Relaxed surfaces of TlRbPdI4 (P4/mmm)

Miller indices refer to the conventional cell with roughly a = 8.0 Å, c = 9.1 Å. A slab's termination, or an adsorbate's site, needn't be the most stable one. Unless it was free, the lattice is the bulk crystal's, which may come from another functional.

A (001) slab (16 I, 4 Pd, 4 Rb and 4 Tl atoms), relaxed in r2SCAN+rVV10:
28
Lattice="7.9345 0 0 0 7.9345 0 0 0 34.3298" pbc="T T F"
Tl 3.967 0 8.322
I 1.864 1.863 10.136
I 6.071 1.863 10.136
I 1.864 6.072 10.136
I 6.071 6.072 10.136
Pd 0 0 10.171
Rb 0 3.967 12.514
Rb 3.967 0 12.571
I 1.862 1.867 14.947
I 6.072 1.867 14.947
I 1.862 6.067 14.947
I 6.072 6.067 14.947
Pd 0 0 14.959
Tl 3.967 0 17.166
Tl 0 3.967 17.164
Pd 0 0 19.37
I 1.867 1.862 19.383
I 6.067 1.862 19.383
I 1.867 6.072 19.383
I 6.067 6.072 19.383
Rb 3.967 0 21.816
Rb 0 3.967 21.758
Pd 0 0 24.158
I 1.863 1.864 24.194
I 6.072 1.864 24.194
I 1.863 6.071 24.194
I 6.072 6.071 24.194
Tl 0 3.967 26.007

A (001) slab (16 I, 4 Pd, 4 Rb and 4 Tl atoms), relaxed in r2SCAN+rVV10:
28
Lattice="7.9345 0 0 0 7.9345 0 0 0 34.3298" pbc="T T F"
Rb 3.967 0 8.254
Pd 0 0 10.337
I 1.84 1.886 10.304
I 6.094 1.886 10.304
I 1.84 6.049 10.304
I 6.094 6.049 10.304
Tl 3.967 0 12.537
Tl 0 3.967 12.521
Pd 0 0 14.748
I 1.864 1.863 14.759
I 6.071 1.863 14.759
I 1.864 6.071 14.759
I 6.071 6.071 14.759
Rb 3.967 0 17.166
Rb 0 3.967 17.163
Pd 0 0 19.582
I 1.863 1.864 19.571
I 6.071 1.864 19.571
I 1.863 6.071 19.571
I 6.071 6.071 19.571
Tl 3.967 0 21.809
Tl 0 3.967 21.793
Pd 0 0 23.993
I 1.886 1.84 24.026
I 6.049 1.84 24.026
I 1.886 6.094 24.026
I 6.049 6.094 24.026
Rb 0 3.967 26.076

A (112) slab (24 I, 6 Pd, 6 Rb and 6 Tl atoms), relaxed in r2SCAN+rVV10:
42
Lattice="11.2211 0 0 0 14.5199 0 0 0 26.5246" pbc="T T F"
I 0 9.334 7.959
I 5.611 2.211 8.138
Pd 0 7.312 9.645
I 2.644 7.285 9.623
I 8.577 7.285 9.623
Rb 2.706 10.95 9.688
Rb 8.515 10.95 9.688
I 2.971 0.149 9.756
I 8.25 0.149 9.756
Pd 5.611 0.176 9.796
Tl 2.946 3.672 9.785
Tl 8.275 3.672 9.785
I 0 5.212 11.262
I 5.611 12.554 11.362
I 5.611 4.978 11.551
I 0 12.36 11.702
I 2.975 2.921 13.193
Pd 5.611 2.908 13.183
I 8.246 2.921 13.193
Rb 2.805 6.604 13.262
Rb 8.416 6.604 13.262
Pd 0 10.301 13.341
I 2.635 10.287 13.332
I 8.586 10.287 13.332
Tl 2.805 13.864 13.262
Tl 8.416 13.864 13.262
I 5.611 0.849 14.823
I 0 8.23 14.974
I 0 0.654 15.163
I 5.611 7.997 15.263
Tl 2.665 9.536 16.74
Tl 8.556 9.536 16.74
Pd 0 13.033 16.728
Rb 2.904 2.258 16.837
Rb 8.317 2.258 16.837
I 2.64 13.059 16.768
I 8.581 13.059 16.768
I 2.967 5.923 16.902
Pd 5.611 5.897 16.879
I 8.254 5.923 16.902
I 0 10.997 18.387
I 5.611 3.875 18.566

A (100) slab (32 I, 8 Pd, 8 Rb and 8 Tl atoms), relaxed in r2SCAN+rVV10:
56
Lattice="9.2149 0 0 0 15.8691 0 0 0 31.7691" pbc="T T F"
Rb 4.607 0 8.349
Tl 0 7.935 8.428
I 2.153 1.88 10.026
I 7.062 1.88 10.026
I 2.26 6.074 10.02
I 6.955 6.074 10.02
I 2.26 9.795 10.02
I 6.955 9.795 10.02
I 2.153 13.989 10.026
I 7.062 13.989 10.026
Pd 2.175 0 11.882
Pd 7.04 0 11.882
Rb 4.607 3.931 11.895
Tl 0 4.007 11.892
Pd 2.221 7.935 11.889
Pd 6.994 7.935 11.889
Tl 0 11.862 11.892
Rb 4.607 11.938 11.895
I 2.204 1.857 13.756
I 7.011 1.857 13.756
I 2.228 6.076 13.761
I 6.987 6.076 13.761
I 2.228 9.793 13.761
I 6.987 9.793 13.761
I 2.204 14.012 13.756
I 7.011 14.012 13.756
Tl 0 0 15.879
Rb 4.607 0 15.87
Tl 0 7.935 15.89
Rb 4.607 7.935 15.899
I 2.228 1.859 18.008
I 6.987 1.859 18.008
I 2.204 6.078 18.013
I 7.011 6.078 18.013
I 2.204 9.791 18.013
I 7.011 9.791 18.013
I 2.228 14.011 18.008
I 6.987 14.011 18.008
Pd 2.221 0 19.88
Pd 6.994 0 19.88
Tl 0 3.927 19.877
Rb 4.607 4.004 19.874
Pd 2.175 7.935 19.888
Pd 7.04 7.935 19.888
Tl 0 11.942 19.877
Rb 4.607 11.866 19.874
I 2.26 1.861 21.75
I 6.955 1.861 21.75
I 2.153 6.054 21.743
I 7.062 6.054 21.743
I 2.153 9.815 21.743
I 7.062 9.815 21.743
I 2.26 14.009 21.75
I 6.955 14.009 21.75
Tl 0 0 23.341
Rb 4.607 7.935 23.42

A (102) slab (48 I, 12 Pd, 12 Rb and 12 Tl atoms), relaxed in r2SCAN+rVV10:
84
Lattice="15.8691 0 0 0 18.3505 0 0 0 27.8532" pbc="T T F"
Rb 3.967 2.596 7.986
Tl 3.967 11.798 8.187
I 9.789 14.239 8.928
I 14.015 14.239 8.928
I 1.873 14.306 8.887
I 6.062 14.306 8.887
I 1.821 5.217 9.005
I 6.113 5.217 9.005
I 9.81 5.169 9.097
I 13.994 5.169 9.097
Pd 0.032 12.67 9.858
Pd 7.903 12.67 9.858
Pd 0.001 3.576 9.998
Pd 7.933 3.576 9.998
Tl 8.068 7.96 10.104
Tl 15.735 7.96 10.104
Rb 8.08 17.168 10.057
Rb 15.724 17.168 10.057
I 1.912 11.014 10.721
I 6.023 11.014 10.721
I 1.87 1.873 10.801
I 6.064 1.873 10.801
I 9.739 11.024 10.774
I 14.064 11.024 10.774
I 9.776 1.939 10.921
I 14.027 1.939 10.921
Tl 11.902 4.572 11.765
Tl 3.967 4.672 11.801
Rb 11.902 13.776 11.86
Rb 3.967 13.877 11.916
I 1.862 7.367 12.88
I 6.072 7.367 12.88
I 9.808 7.369 12.966
I 13.996 7.369 12.966
I 1.832 16.624 13.071
I 6.103 16.624 13.071
I 9.839 16.635 13.191
I 13.964 16.635 13.191
Pd 0.013 5.733 13.814
Pd 7.921 5.733 13.814
Tl 0 1.197 13.927
Tl 7.935 1.197 13.927
Rb 0 10.372 13.927
Rb 7.935 10.372 13.927
Pd 7.948 15.011 14.039
Pd 15.856 15.011 14.039
I 1.905 4.109 14.662
I 6.03 4.109 14.662
I 9.766 4.12 14.782
I 14.037 4.12 14.782
I 1.873 13.375 14.887
I 6.062 13.375 14.887
I 9.797 13.377 14.973
I 14.007 13.377 14.973
Rb 11.902 6.866 15.937
Rb 3.967 6.968 15.993
Tl 11.902 16.072 16.053
Tl 3.967 16.172 16.089
I 1.842 0.454 16.932
I 6.093 0.454 16.932
I 9.805 0.52 17.053
I 13.999 0.52 17.053
I 1.805 9.72 17.079
I 6.13 9.72 17.079
I 9.846 9.73 17.133
I 13.957 9.73 17.133
Tl 0.134 12.783 17.749
Tl 7.801 12.783 17.749
Rb 0.145 3.575 17.796
Rb 7.79 3.575 17.796
Pd -0.001 17.168 17.855
Pd 7.936 17.168 17.855
Pd 7.966 8.074 17.995
Pd 15.838 8.074 17.995
I 9.756 15.526 18.848
I 14.048 15.526 18.848
I 1.876 15.575 18.756
I 6.059 15.575 18.756
I 1.854 6.505 18.925
I 6.08 6.505 18.925
I 9.808 6.437 18.966
I 13.996 6.437 18.966
Tl 11.902 8.946 19.666
Rb 11.902 18.147 19.868

A (101) slab (16 I, 4 Pd, 4 Rb and 4 Tl atoms), relaxed in r2SCAN+rVV10 with the first 8 atoms held:
28
Lattice="7.9345 0 0 0 12.1602 0 0 0 27.9254" pbc="T T F"
Pd 0 5.328 12.538
I 1.859 4.105 13.938
I 6.075 4.105 13.938
Rb 0 0.903 13.963
Tl 3.967 6.983 13.963
I 1.859 9.861 13.987
I 6.075 9.861 13.987
Pd 0 8.638 15.387
Tl 3.967 0.386 8.014
I 1.835 2.878 7.976
I 6.099 2.878 7.976
Pd 0 1.637 9.38
I 1.879 0.388 10.76
I 6.055 0.388 10.76
Rb 3.967 3.522 10.919
I 1.858 6.524 11.106
I 6.076 6.524 11.106
Tl 0 9.437 11.14
Tl 0 4.218 16.795
I 1.871 7.456 16.834
I 6.063 7.456 16.834
I 1.869 1.402 17.084
I 6.066 1.402 17.084
Rb 3.967 10.593 17.092
Pd 0 0.199 18.517
Rb 0 8.332 19.795
I 1.878 11.259 20.001
I 6.057 11.259 20.001

A (111) slab (24 I, 6 Pd, 6 Rb and 6 Tl atoms), relaxed in r2SCAN+rVV10:
42
Lattice="11.2211 0 0 5.6106 10.7885 0 0 0 32.2613" pbc="T T F"
I 11.304 1.461 7.96
Tl 8.829 3.175 8.964
I 8.57 0.094 10.135
I 11.185 5.407 10.115
I 2.627 0.121 10.203
Pd 11.222 0.118 10.205
Rb 8.5 7.517 11.407
Rb 13.905 7.455 11.396
I 2.578 4 12.405
I 8.514 3.992 12.373
Pd 11.165 4.02 12.367
I 5.573 9.462 12.432
I 11.213 9.427 12.823
Tl 2.737 0.629 13.611
Tl 8.422 0.593 13.679
I 11.161 2.643 14.614
I 5.594 2.41 14.982
I 8.571 8.02 15.028
I 13.847 8.023 15.035
Pd 11.208 8.03 15.056
Rb 2.767 4.498 16.107
Rb 8.377 4.525 16.154
I 2.961 1.003 17.233
Pd 5.598 0.994 17.205
I 8.236 1 17.226
I 11.205 6.613 17.279
I 5.551 6.38 17.648
Tl 8.347 8.395 18.65
Tl 14.032 8.43 18.582
I 11.213 10.385 19.439
I 5.573 10.35 19.829
I 2.903 5.031 19.888
Pd 5.554 5.003 19.895
I 8.188 5.024 19.856
Rb 2.889 1.506 20.854
Rb 8.295 1.568 20.865
I 5.574 3.616 22.147
Pd 5.612 8.906 22.056
I 8.237 8.903 22.059
I 14.18 8.929 22.126
Tl 3.219 5.849 23.297
I 5.693 7.563 24.302

A (110) slab (16 I, 4 Pd, 4 Rb and 4 Tl atoms), relaxed in r2SCAN+rVV10:
28
Lattice="9.2149 0 0 0 11.2211 0 0 0 27.1211" pbc="T T F"
I 2.191 5.588 8.058
I 7.023 5.588 8.058
Rb 4.607 8.155 8.232
Tl 0 3.1 8.289
I 2.283 2.97 10.713
I 6.932 2.97 10.713
Pd 2.196 5.61 10.698
Pd 7.018 5.61 10.698
I 2.132 8.251 10.728
I 7.083 8.251 10.728
I 2.219 5.609 13.335
I 6.996 5.609 13.335
Tl 0 2.807 13.496
Rb 4.607 8.416 13.494
Rb 4.607 2.806 13.628
Tl 0 8.418 13.625
I 2.219 11.22 13.786
I 6.996 11.22 13.786
Pd 2.196 -0.001 16.423
Pd 7.018 -0.001 16.423
I 2.132 2.64 16.393
I 7.083 2.64 16.393
I 2.283 8.581 16.408
I 6.932 8.581 16.408
Tl 0 8.711 18.832
Rb 4.607 2.544 18.889
I 2.191 11.199 19.064
I 7.023 11.199 19.064

A (111) slab (24 I, 6 Pd, 6 Rb and 6 Tl atoms), relaxed in r2SCAN+rVV10 with the first 26 atoms held:
42
Lattice="11.2211 0 0 5.6106 10.7885 0 0 0 32.484" pbc="T T F"
I 5.611 5.462 12.442
I 2.63 0.159 12.704
I 8.591 0.159 12.704
Pd 11.221 0.17 12.71
I 11.221 5.279 12.742
Rb 8.416 7.429 13.846
Rb 14.026 7.429 13.846
I 5.611 9.58 14.95
I 2.63 3.911 14.988
I 8.591 3.911 14.988
Pd 11.221 3.9 14.981
I 11.221 9.397 15.25
Tl 2.805 0.576 16.242
Tl 8.416 0.576 16.242
I 11.221 2.544 17.234
I 5.611 2.361 17.534
I 8.591 8.03 17.496
Pd 11.221 8.041 17.503
I 13.851 8.03 17.496
Rb 2.805 4.512 18.638
Rb 8.416 4.512 18.638
I 11.221 6.662 19.742
I 2.981 0.994 19.78
Pd 5.611 0.983 19.774
I 8.24 0.994 19.78
I 5.611 6.48 20.042
I 5.681 7.83 7.752
Rb 14.564 10.016 9.139
Pd 5.621 6.712 10.115
I 14.186 6.659 10.11
I 8.251 6.789 10.166
I 11.256 1.583 10.475
Tl 8.479 3.698 11.506
Tl 2.76 3.504 11.575
Tl 13.981 8.438 20.909
Tl 8.479 8.243 20.978
I 11.256 10.358 22.009
I 8.251 5.152 22.318
Pd 5.621 5.229 22.369
I 2.965 5.282 22.374
Rb 3.342 1.925 23.345
I 5.681 4.111 24.732

A (101) slab (32 I, 8 Pd, 8 Rb and 8 Tl atoms), relaxed in r2SCAN+rVV10 with the first 16 atoms held:
56
Lattice="12.1602 0 0 0 15.8691 0 0 0 27.9254" pbc="T T F"
Pd 8.638 0 12.381
Pd 8.638 7.935 12.381
I 7.434 1.859 13.799
I 7.434 6.075 13.799
I 7.434 9.794 13.799
I 7.434 14.01 13.799
Tl 4.394 0 13.963
Rb 10.474 3.967 13.963
Tl 4.394 7.935 13.963
Rb 10.474 11.902 13.963
I 1.354 1.859 14.127
I 1.354 6.075 14.127
I 1.354 9.794 14.127
I 1.354 14.01 14.127
Pd 0.151 0 15.544
Pd 0.151 7.935 15.544
Rb 3.79 11.711 7.929
I 6.447 1.851 8.038
I 6.536 13.983 7.996
I 6.35 6.025 8.09
I 6.615 9.669 8.148
Tl 9.151 0.128 8.183
Pd 5.288 15.823 9.438
Pd 5.263 7.895 9.55
I 4.053 1.798 10.841
Tl 6.805 4.108 10.763
I 3.995 13.947 10.777
I 3.98 6.058 10.945
I 3.992 9.801 10.919
Tl 6.977 11.749 10.873
I 9.867 14.007 10.943
I 9.859 1.886 10.976
I 9.848 6.065 10.973
Rb 0.823 7.867 11.049
I 9.907 9.797 10.999
Rb 0.876 0.037 11.098
Rb 7.913 7.971 16.827
I 11.042 1.863 16.927
I 11.09 9.821 16.949
Rb 7.966 15.801 16.876
I 4.796 1.866 17.006
I 11.082 6.072 16.983
I 4.809 13.993 16.98
I 11.1 14 16.953
Tl 1.812 3.814 17.052
I 4.794 6.013 17.149
I 4.736 9.732 17.084
Tl 1.984 12.042 17.162
Pd 3.526 15.83 18.375
Pd 3.501 7.888 18.488
Tl 11.798 8.062 19.742
I 2.173 1.735 19.777
I 2.439 13.959 19.835
I 2.253 6.048 19.93
I 2.341 9.786 19.888
Rb 4.999 3.777 19.996

A (112) slab (40 I, 10 Pd, 10 Rb and 10 Tl atoms), relaxed in r2SCAN+rVV10 with the first 24 atoms held:
70
Lattice="11.2211 0 0 0 14.5199 0 0 0 33.646" pbc="T T F"
I 2.63 10.302 13.345
I 8.591 10.302 13.345
Pd 0 10.31 13.355
I 5.611 0.874 14.848
I 0 8.27 15.014
I 0 0.603 15.071
I 5.611 7.998 15.237
Pd 0 13.082 16.73
I 2.63 13.09 16.74
I 8.591 13.09 16.74
Rb 2.805 2.268 16.823
Rb 8.416 2.268 16.823
Tl 2.805 9.528 16.823
Tl 8.416 9.528 16.823
I 2.981 5.966 16.906
Pd 5.611 5.975 16.916
I 8.24 5.966 16.906
I 0 11.058 18.409
I 5.611 3.934 18.575
I 5.611 10.787 18.632
I 0 3.663 18.798
Pd 5.611 8.746 20.291
I 2.981 8.754 20.301
I 8.24 8.754 20.301
I 0 9.322 7.928
I 5.611 2.233 8.128
Pd 0 7.299 9.614
I 2.644 7.276 9.597
I 8.577 7.276 9.597
I 2.971 0.152 9.73
I 8.251 0.152 9.73
Rb 2.684 10.936 9.695
Rb 8.537 10.936 9.695
Pd 5.611 0.181 9.767
Tl 2.957 3.679 9.787
Tl 8.264 3.679 9.787
I 0 5.197 11.229
I 5.611 12.553 11.321
I 5.611 4.998 11.571
I 0 12.361 11.695
I 2.976 2.94 13.193
Pd 5.611 2.928 13.2
I 8.245 2.94 13.193
Rb 2.758 6.636 13.238
Rb 8.464 6.636 13.238
Tl 2.832 13.873 13.199
Tl 8.39 13.873 13.199
Pd 0 1.608 20.446
Tl 2.779 5.184 20.447
Tl 8.442 5.184 20.447
Rb 2.853 12.421 20.408
Rb 8.368 12.421 20.408
I 2.635 1.597 20.453
I 8.586 1.597 20.453
I 5.611 6.696 21.951
I 0 14.058 22.075
I 0 6.503 22.325
I 5.611 13.859 22.417
Tl 2.654 0.858 23.859
Tl 8.568 0.858 23.859
Pd 0 4.356 23.879
I 2.64 4.385 23.916
I 8.581 4.385 23.916
Rb 2.927 8.12 23.951
Rb 8.295 8.12 23.951
I 2.966 11.78 24.049
Pd 5.611 11.758 24.032
I 8.255 11.78 24.049
I 0 2.304 25.518
I 5.611 9.735 25.718
